Relaxed point defects in Mo3Ga2B4 (Immm)

Each is one defect in a periodic cell, named by the atoms that it adds and removes. Nearby atoms may have rearranged, and its site needn't be the most stable one. Unless it was free, the lattice is the bulk crystal's, which may come from another functional.

One Ga vacancy (B36Ga17Mo27), relaxed in r2SCAN:
80
Lattice="0 -9.3734 0 4.795 4.6867 -9.5647 19.1799 0 -19.1294" pbc="T T T"
B 22.375 -4.687 -26.903
B 22.377 -1.567 -26.88
B 22.377 1.567 -26.88
Ga 20.778 -6.226 -23.254
Ga 20.778 -3.147 -23.254
Ga 20.778 0 -23.264
Mo 19.181 -4.687 -21.679
Mo 19.171 -1.578 -21.7
Mo 19.171 1.578 -21.7
B 17.592 -3.125 -20.934
B 17.59 0 -20.945
B 17.592 3.125 -20.934
B 17.607 -4.687 -20.001
B 17.583 -1.562 -20.036
B 17.583 1.562 -20.036
Mo 15.983 -6.263 -19.104
Mo 15.983 -3.111 -19.104
Mo 15.983 0 -19.139
B 17.586 -7.809 -18.23
B 14.382 -4.687 -18.212
B 17.584 -4.687 -18.212
B 14.381 -1.564 -18.23
B 17.586 -1.564 -18.23
B 14.381 1.564 -18.23
B 14.385 -6.254 -17.315
B 14.385 -3.12 -17.315
B 14.386 0 -17.339
Mo 15.983 -7.82 -16.568
Mo 12.781 -4.687 -16.571
Mo 15.983 -4.687 -16.566
Mo 12.789 -1.555 -16.615
Mo 15.983 -1.553 -16.568
Mo 12.789 1.555 -16.615
Ga 14.35 -6.282 -14.995
Ga 11.188 -3.078 -15.04
Ga 14.35 -3.091 -14.995
Ga 14.353 0 -15.039
Ga 11.188 3.078 -15.04
Ga 12.632 -7.97 -13.751
Ga 9.745 -1.403 -13.751
Ga 12.632 -1.403 -13.751
Ga 9.745 1.403 -13.751
Ga 9.618 -4.687 -13.687
Ga 12.759 -4.687 -13.687
Mo 11.188 -6.264 -12.11
Mo 8.001 -3.109 -12.136
Mo 11.188 -3.109 -12.11
Mo 7.991 0 -12.114
Mo 8.001 3.109 -12.136
Mo 11.188 0 -11.997
B 9.581 -4.687 -11.38
B 9.579 -1.561 -11.369
B 9.579 1.561 -11.369
B 9.588 -6.249 -10.471
B 6.393 -3.131 -10.482
B 9.588 -3.124 -10.471
B 6.393 0 -10.471
B 6.393 3.131 -10.482
B 9.564 0 -10.437
Mo 7.985 -4.687 -9.571
Mo 7.988 -1.563 -9.571
Mo 7.988 1.563 -9.571
Mo 4.802 4.687 -9.571
B 6.393 -6.234 -8.666
B 6.393 -3.139 -8.666
B 6.393 0 -8.663
B 6.393 -7.804 -7.767
B 6.393 -1.569 -7.767
B 6.393 -4.687 -7.672
Mo 4.792 -6.242 -7.05
Mo 4.792 -3.132 -7.05
Mo 4.8 0 -7.007
Ga 3.228 -4.687 -5.474
Ga 3.232 -1.596 -5.43
Ga 3.232 1.596 -5.43
B 1.598 -6.247 -1.808
B 1.598 -3.126 -1.808
B 1.598 0 -1.82
Mo 0.004 -6.25 -0.006
Mo 0.004 -3.124 -0.006
